Relaxed surfaces of Ti6C2N (P42/mnm)

Miller indices refer to the conventional cell with roughly a = 5.0 Å, c = 9.3 Å. A slab's termination, or an adsorbate's site, needn't be the most stable one. Unless it was free, the lattice is the bulk crystal's, which may come from another functional.

A (210) slab (20 C, 10 N and 60 Ti atoms), relaxed in r2SCAN with the first 30 atoms held:
90
Lattice="9.2886 0 0 0 11.1492 0 0 0 25.187" pbc="T T F"
C 1.559 1.115 11.147
N 4.644 1.115 11.147
C 7.73 1.115 11.147
Ti 1.522 3.112 11.813
Ti 4.644 3.102 11.81
Ti 7.767 3.112 11.813
Ti 0 8.257 12.019
Ti 3.122 8.254 12.029
Ti 6.166 8.254 12.029
N 0 4.46 12.262
C 3.086 4.46 12.262
C 6.203 4.46 12.262
Ti 0 0.662 12.506
Ti 3.122 0.666 12.496
Ti 6.166 0.666 12.496
Ti 1.522 5.808 12.712
Ti 4.644 5.818 12.715
Ti 7.767 5.808 12.712
C 1.559 7.804 13.377
N 4.644 7.804 13.377
C 7.73 7.804 13.377
Ti 1.522 9.801 14.043
Ti 4.644 9.791 14.039
Ti 7.767 9.801 14.043
Ti 0 3.797 14.249
Ti 3.122 3.794 14.259
Ti 6.166 3.794 14.259
N 0 0 14.492
C 3.086 0 14.492
C 6.203 0 14.492
Ti 4.644 0.773 7.537
Ti 1.52 0.773 7.58
Ti 7.768 0.773 7.58
N 0 2.108 7.732
C 3.078 2.113 7.691
C 6.211 2.113 7.691
Ti 3.121 6.121 7.697
Ti 6.167 6.121 7.697
Ti 0 6.159 7.682
Ti 0 9.343 8.065
Ti 3.076 9.305 8.057
Ti 6.212 9.305 8.057
Ti 1.52 3.47 8.188
Ti 4.644 3.496 8.176
Ti 7.769 3.47 8.188
C 1.563 5.517 8.833
C 7.726 5.517 8.833
N 4.644 5.533 8.864
Ti 1.52 7.535 9.606
Ti 4.644 7.531 9.613
Ti 7.769 7.535 9.606
Ti 0 1.625 9.824
Ti 3.123 1.634 9.814
Ti 6.165 1.634 9.814
N 0 8.916 10.054
C 3.09 8.92 10.054
C 6.199 8.92 10.054
Ti 0 5.056 10.239
Ti 3.123 5.053 10.236
Ti 6.165 5.053 10.236
Ti 1.525 10.292 10.358
Ti 4.644 10.311 10.353
Ti 7.764 10.292 10.358
Ti 1.517 1.33 14.922
Ti 4.644 1.343 14.896
Ti 7.771 1.33 14.922
Ti 0 7.566 14.939
Ti 3.094 7.55 14.926
Ti 6.194 7.55 14.926
N 4.644 3.295 15.638
C 1.565 3.312 15.684
C 7.724 3.312 15.684
C 1.555 8.951 15.907
N 4.644 8.97 15.89
C 7.733 8.951 15.907
Ti 1.513 5.345 16.223
Ti 7.776 5.345 16.223
Ti 4.644 5.289 16.279
Ti 0 10.289 16.35
Ti 3.101 10.299 16.347
Ti 6.188 10.299 16.347
Ti 0 2.637 16.816
Ti 3.127 2.654 16.795
Ti 6.161 2.654 16.795
N 0 6.547 16.943
C 3.089 6.532 16.967
C 6.199 6.532 16.967
Ti 4.644 7.808 17.434
Ti 1.535 7.771 17.481
Ti 7.754 7.771 17.481

A (110) slab (12 C, 6 N and 36 Ti atoms), relaxed in r2SCAN:
54
Lattice="7.0514 0 0 0 9.2886 0 0 0 24.6145" pbc="T T F"
Ti 0 0 7.467
Ti 0 3.14 7.486
Ti 0 6.148 7.486
C 3.526 3.077 8.71
C 3.526 6.211 8.71
N 3.526 0 8.771
Ti 2.138 1.51 8.786
Ti 4.914 1.51 8.786
C 0 1.571 8.768
N 0 4.644 8.822
Ti 2.117 4.644 8.753
Ti 4.934 4.644 8.753
C 0 7.717 8.768
Ti 2.138 7.779 8.786
Ti 4.914 7.779 8.786
Ti 0 0 10.219
Ti 0 3.122 10.219
Ti 0 6.166 10.219
Ti 3.526 0 10.896
Ti 3.526 3.125 10.875
Ti 3.526 6.163 10.875
N 0 0 12.307
Ti 1.424 1.52 12.307
Ti 5.628 1.52 12.307
C 3.526 1.575 12.307
C 0 3.088 12.307
Ti 1.439 4.644 12.307
N 3.526 4.644 12.307
Ti 5.612 4.644 12.307
C 0 6.2 12.307
C 3.526 7.713 12.307
Ti 1.424 7.768 12.307
Ti 5.628 7.768 12.307
Ti 3.526 0 13.719
Ti 3.526 3.125 13.74
Ti 3.526 6.163 13.74
Ti 0 0 14.396
Ti 0 3.122 14.395
Ti 0 6.166 14.395
N 3.526 0 15.843
Ti 2.138 1.51 15.829
Ti 4.914 1.51 15.829
C 0 1.571 15.847
N 0 4.644 15.793
C 0 7.717 15.847
Ti 2.138 7.779 15.829
Ti 4.914 7.779 15.829
C 3.526 3.077 15.905
Ti 2.117 4.644 15.862
Ti 4.934 4.644 15.862
C 3.526 6.211 15.905
Ti 0 0 17.147
Ti 0 3.14 17.128
Ti 0 6.148 17.128

A (211) slab (20 C, 10 N and 60 Ti atoms), relaxed in r2SCAN with the first 32 atoms held:
90
Lattice="10.5422 0 0 4.7164 10.1024 0 0 0 25.2841" pbc="T T F"
Ti 11.243 5.326 10.71
Ti 2.047 0.771 10.976
Ti 5.971 5.557 11.118
C 7.99 2.422 11.194
C 5.077 7.473 11.194
Ti 14.717 9.382 11.266
Ti 3.455 4.043 11.429
Ti 9.446 9.621 11.686
Ti 8.726 4.282 11.85
C 10.736 1.14 11.922
C 7.824 6.191 11.922
Ti 6.929 8.107 11.998
Ti 6.137 2.791 12.14
Ti 12.2 8.339 12.406
Ti 11.408 3.03 12.56
N 10.542 4.922 12.642
N 7.629 9.973 12.642
Ti 9.676 6.814 12.724
Ti 8.884 1.505 12.879
Ti 4.405 7.052 13.144
Ti 3.613 1.736 13.286
C 2.719 3.652 13.362
Ti 12.358 5.562 13.434
C 10.348 8.704 13.362
Ti 1.097 0.223 13.598
Ti 7.087 5.8 13.855
Ti 6.368 0.461 14.018
C 5.465 2.37 14.09
C 13.095 7.421 14.09
Ti 4.571 4.287 14.166
Ti 8.495 9.073 14.308
Ti 9.842 4.518 14.574
Ti 9.38 7.263 7.509
Ti 8.722 1.903 7.639
C 7.941 3.755 7.637
Ti 7.116 5.597 7.699
Ti 6.225 0.099 7.908
Ti 0.999 0.788 7.972
N 10.595 2.512 8.181
Ti 12.26 6.115 8.217
N 7.583 7.562 8.257
Ti 9.732 4.357 8.439
Ti 13.582 9.194 8.664
C 2.774 1.248 8.849
Ti 4.503 4.747 8.921
C 10.382 6.286 8.986
Ti 8.331 9.372 8.972
Ti 1.807 3.115 9.141
Ti 5.811 7.913 9.318
C 4.921 9.887 9.421
Ti 7.124 3.36 9.514
C 2.598 4.989 9.673
Ti 11.083 8.136 9.729
C 10.15 10.038 9.747
Ti 4.523 1.829 9.85
Ti 8.509 6.602 10.006
Ti 9.88 1.916 10.173
N 5.289 3.684 10.448
Ti 3.209 6.864 10.434
Ti 7.3 0.564 10.513
N 12.898 8.767 10.526
N 8.187 1.076 14.758
Ti 7.333 2.98 14.85
N 5.253 6.159 14.836
Ti 13.785 9.28 14.771
Ti 11.204 7.928 15.111
Ti 2.033 3.241 15.279
Ti 6.02 8.015 15.434
C 5.108 9.908 15.537
Ti 10.001 1.707 15.555
C 7.944 4.854 15.611
Ti 3.418 6.483 15.77
C 10.337 10.059 15.863
Ti 4.731 1.93 15.966
Ti 8.735 6.728 16.144
Ti 2.211 0.471 16.312
C 10.702 3.557 16.298
Ti 6.039 5.097 16.363
C 7.768 8.595 16.435
Ti 7.502 0.65 16.62
Ti 11.353 5.486 16.845
N 2.959 2.282 17.027
Ti 8.825 3.729 17.068
N 10.489 7.331 17.103
Ti 9.544 9.056 17.312
Ti 14.86 9.744 17.376
Ti 3.426 4.246 17.585
C 13.143 6.088 17.647
Ti 12.363 7.941 17.645
Ti 11.704 2.58 17.775

A (100) slab (24 C, 12 N and 72 Ti atoms), relaxed in r2SCAN with the first 48 atoms held:
108
Lattice="9.2886 0 0 0 9.9721 0 0 0 29.6656" pbc="T T F"
Ti 0 1.481 12.344
Ti 3.122 1.488 12.336
Ti 6.166 1.488 12.336
Ti 0 6.467 12.344
Ti 3.122 6.474 12.336
Ti 6.166 6.474 12.336
Ti 1.522 3.981 12.819
Ti 4.644 3.974 12.812
Ti 7.767 3.981 12.819
Ti 1.522 8.967 12.819
Ti 4.644 8.96 12.812
Ti 7.767 8.967 12.819
N 0 0 13.824
C 3.086 0 13.824
C 6.203 0 13.824
N 0 4.986 13.824
C 3.086 4.986 13.824
C 6.203 4.986 13.824
Ti 1.522 1.005 14.829
Ti 4.644 1.012 14.837
Ti 7.767 1.005 14.829
Ti 1.522 5.991 14.829
Ti 4.644 5.998 14.837
Ti 7.767 5.991 14.829
Ti 0 3.505 15.305
Ti 3.122 3.498 15.312
Ti 6.166 3.498 15.312
Ti 0 8.491 15.305
Ti 3.122 8.484 15.312
Ti 6.166 8.484 15.312
C 1.559 2.493 16.317
N 4.644 2.493 16.317
C 7.73 2.493 16.317
C 1.559 7.479 16.317
N 4.644 7.479 16.317
C 7.73 7.479 16.317
Ti 0 1.481 17.33
Ti 3.122 1.488 17.322
Ti 6.166 1.488 17.322
Ti 0 6.467 17.33
Ti 3.122 6.474 17.322
Ti 6.166 6.474 17.322
Ti 1.522 3.981 17.805
Ti 4.644 3.974 17.798
Ti 7.767 3.981 17.805
Ti 1.522 8.967 17.805
Ti 4.644 8.96 17.798
Ti 7.767 8.967 17.805
Ti 0 6.316 7.309
Ti 3.078 6.316 7.307
Ti 6.211 6.316 7.307
Ti 1.521 4.043 7.946
Ti 4.644 4.01 7.948
Ti 7.767 4.043 7.946
Ti 1.522 8.762 8.034
Ti 4.644 8.791 7.986
Ti 7.766 8.762 8.034
N 0 9.903 8.748
C 3.075 9.951 8.707
C 6.213 9.951 8.707
N 0 5.007 8.885
C 3.085 4.997 8.877
C 6.204 4.997 8.877
Ti 1.516 1.064 9.675
Ti 4.644 1.074 9.694
Ti 7.773 1.064 9.675
Ti 1.524 6.093 9.797
Ti 4.644 6.11 9.791
Ti 7.765 6.093 9.797
Ti 0 3.572 10.392
Ti 3.128 3.566 10.412
Ti 6.16 3.566 10.412
Ti 0 8.55 10.393
Ti 3.124 8.559 10.38
Ti 6.165 8.559 10.38
C 1.559 2.472 11.309
N 4.644 2.477 11.326
C 7.73 2.472 11.309
C 1.564 7.486 11.361
N 4.644 7.492 11.357
C 7.724 7.486 11.361
N 0 9.948 18.755
C 3.09 9.941 18.752
C 6.199 9.941 18.752
N 0 4.85 18.89
C 3.091 4.855 18.889
C 6.198 4.855 18.889
C 1.549 7.434 19.11
C 7.74 7.434 19.11
N 4.644 7.483 19.139
Ti 1.523 0.977 19.778
Ti 4.644 0.977 19.767
Ti 7.766 0.977 19.778
Ti 1.53 5.694 19.947
Ti 7.759 5.694 19.947
Ti 4.644 5.757 19.923
Ti 0 8.408 20.08
Ti 3.095 8.409 20.087
Ti 6.193 8.409 20.087
Ti 0 3.28 20.365
Ti 3.138 3.276 20.359
Ti 6.151 3.276 20.359
N 4.644 2.269 21.449
C 1.569 2.322 21.5
C 7.72 2.322 21.5
Ti 3.107 1.146 22.039
Ti 6.182 1.146 22.039
Ti 0 1.157 22.078

A (210) slab (40 C, 20 N and 120 Ti atoms), relaxed in r2SCAN:
180
Lattice="9.2886 0 0 0 22.2983 0 0 0 25.8492" pbc="T T F"
Ti 4.644 0.862 8.15
Ti 1.515 0.913 8.184
Ti 7.774 0.913 8.184
C 1.565 21.264 8.245
C 7.724 21.264 8.245
C 3.091 2.249 8.291
C 6.198 2.249 8.291
N 0 2.26 8.316
Ti 4.644 11.776 8.315
Ti 0 17.079 8.305
Ti 3.117 17.064 8.325
Ti 6.172 17.064 8.325
N 4.644 21.259 8.336
Ti 0 6.249 8.424
Ti 3.114 6.216 8.433
Ti 6.174 6.216 8.433
Ti 1.517 11.774 8.372
Ti 7.771 11.774 8.372
C 3.077 13.101 8.433
C 6.211 13.101 8.433
N 0 13.095 8.488
Ti 0 20.116 8.477
Ti 3.112 20.115 8.481
Ti 6.176 20.115 8.481
Ti 4.644 3.605 8.748
Ti 1.521 3.591 8.776
Ti 7.767 3.591 8.776
Ti 4.644 14.499 8.84
Ti 3.073 9.228 8.863
Ti 6.216 9.228 8.863
Ti 0 9.252 8.857
Ti 1.516 14.479 8.862
Ti 7.773 14.479 8.862
C 1.561 16.513 9.5
N 4.644 16.518 9.51
C 7.727 16.513 9.5
C 1.565 5.581 9.562
N 4.644 5.583 9.569
C 7.724 5.581 9.562
Ti 1.53 18.512 10.282
Ti 4.644 18.494 10.295
Ti 7.759 18.512 10.282
Ti 0 1.788 10.449
Ti 3.129 1.782 10.432
Ti 6.159 1.782 10.432
Ti 1.517 7.514 10.488
Ti 4.644 7.508 10.472
Ti 7.772 7.514 10.488
N 0 20 10.512
C 3.092 20.009 10.535
C 6.197 20.009 10.535
Ti 0 12.734 10.619
Ti 3.117 12.743 10.595
Ti 6.172 12.743 10.595
Ti 1.525 21.434 10.624
Ti 4.644 21.445 10.606
Ti 7.764 21.434 10.624
Ti 0 4.975 10.901
Ti 3.129 4.972 10.892
Ti 6.16 4.972 10.892
N 0 8.906 10.88
C 3.09 8.909 10.883
C 6.198 8.909 10.883
Ti 0 16.042 10.873
Ti 3.125 16.037 10.866
Ti 6.164 16.037 10.866
Ti 4.644 10.306 11.05
Ti 1.522 10.29 11.074
Ti 7.766 10.29 11.074
C 1.564 1.081 11.704
N 4.644 1.089 11.703
C 7.724 1.081 11.704
N 4.644 12.215 11.943
C 1.564 12.215 11.98
C 7.724 12.215 11.98
Ti 1.52 3.068 12.558
Ti 4.644 3.06 12.57
Ti 7.768 3.068 12.558
Ti 0 19.561 12.577
Ti 3.133 19.565 12.612
Ti 6.155 19.565 12.612
Ti 1.523 14.209 12.663
Ti 4.644 14.19 12.658
Ti 7.765 14.209 12.663
Ti 0 0.47 12.945
Ti 3.129 0.466 12.92
Ti 6.159 0.466 12.92
N 0 4.46 12.925
C 3.084 4.46 12.925
C 6.205 4.46 12.925
Ti 0 8.449 12.904
Ti 3.129 8.453 12.929
Ti 6.159 8.453 12.929
N 0 15.609 12.925
C 3.088 15.609 12.925
C 6.2 15.609 12.925
Ti 3.133 11.653 13.237
Ti 6.155 11.653 13.237
Ti 1.523 17.009 13.187
Ti 4.644 17.027 13.191
Ti 7.765 17.009 13.187
Ti 1.52 5.851 13.291
Ti 4.644 5.86 13.279
Ti 7.768 5.851 13.291
Ti 0 11.656 13.272
C 1.564 19.003 13.869
N 4.644 19.003 13.907
C 7.724 19.003 13.869
C 1.564 7.839 14.145
N 4.644 7.83 14.146
C 7.724 7.839 14.145
Ti 1.522 20.928 14.775
Ti 4.644 20.912 14.799
Ti 7.766 20.928 14.775
Ti 0 3.944 14.948
N 0 0.013 14.969
C 3.09 0.01 14.966
C 6.198 0.01 14.966
Ti 3.129 3.948 14.957
Ti 6.16 3.948 14.957
Ti 0 15.175 14.976
Ti 3.125 15.181 14.983
Ti 6.164 15.181 14.983
Ti 1.525 9.783 15.225
Ti 4.644 9.772 15.243
Ti 7.764 9.783 15.225
Ti 0 18.484 15.23
N 0 11.217 15.337
C 3.092 11.209 15.314
C 6.197 11.209 15.314
Ti 3.117 18.475 15.254
Ti 6.172 18.475 15.254
Ti 1.517 1.405 15.362
Ti 4.644 1.412 15.377
Ti 7.772 1.405 15.362
Ti 0 7.132 15.4
Ti 3.129 7.137 15.417
Ti 6.159 7.137 15.417
Ti 1.53 12.706 15.567
Ti 4.644 12.724 15.554
Ti 7.759 12.706 15.567
C 1.565 3.338 16.287
N 4.644 3.336 16.28
C 7.724 3.338 16.287
C 1.561 14.704 16.35
N 4.644 14.699 16.339
C 7.727 14.704 16.35
Ti 1.516 16.739 16.987
Ti 4.644 16.718 17.009
Ti 7.773 16.739 16.987
Ti 0 21.965 16.992
Ti 3.073 21.99 16.986
Ti 6.216 21.99 16.986
Ti 1.521 5.328 17.073
Ti 4.644 5.314 17.102
Ti 7.767 5.328 17.073
Ti 0 2.67 17.425
Ti 3.114 2.704 17.416
Ti 6.174 2.704 17.416
Ti 0 11.102 17.372
Ti 3.112 11.102 17.369
Ti 6.176 11.102 17.369
N 0 18.123 17.361
C 3.077 18.116 17.416
C 6.211 18.116 17.416
N 0 6.659 17.533
N 4.644 9.958 17.513
Ti 0 14.139 17.545
Ti 3.117 14.154 17.525
Ti 6.172 14.154 17.525
Ti 1.517 19.443 17.477
Ti 4.644 19.442 17.534
Ti 7.771 19.443 17.477
C 3.091 6.671 17.558
C 6.198 6.671 17.558
C 1.565 9.953 17.604
C 7.724 9.953 17.604
Ti 1.515 8.006 17.666
Ti 7.774 8.006 17.666
Ti 4.644 8.057 17.699
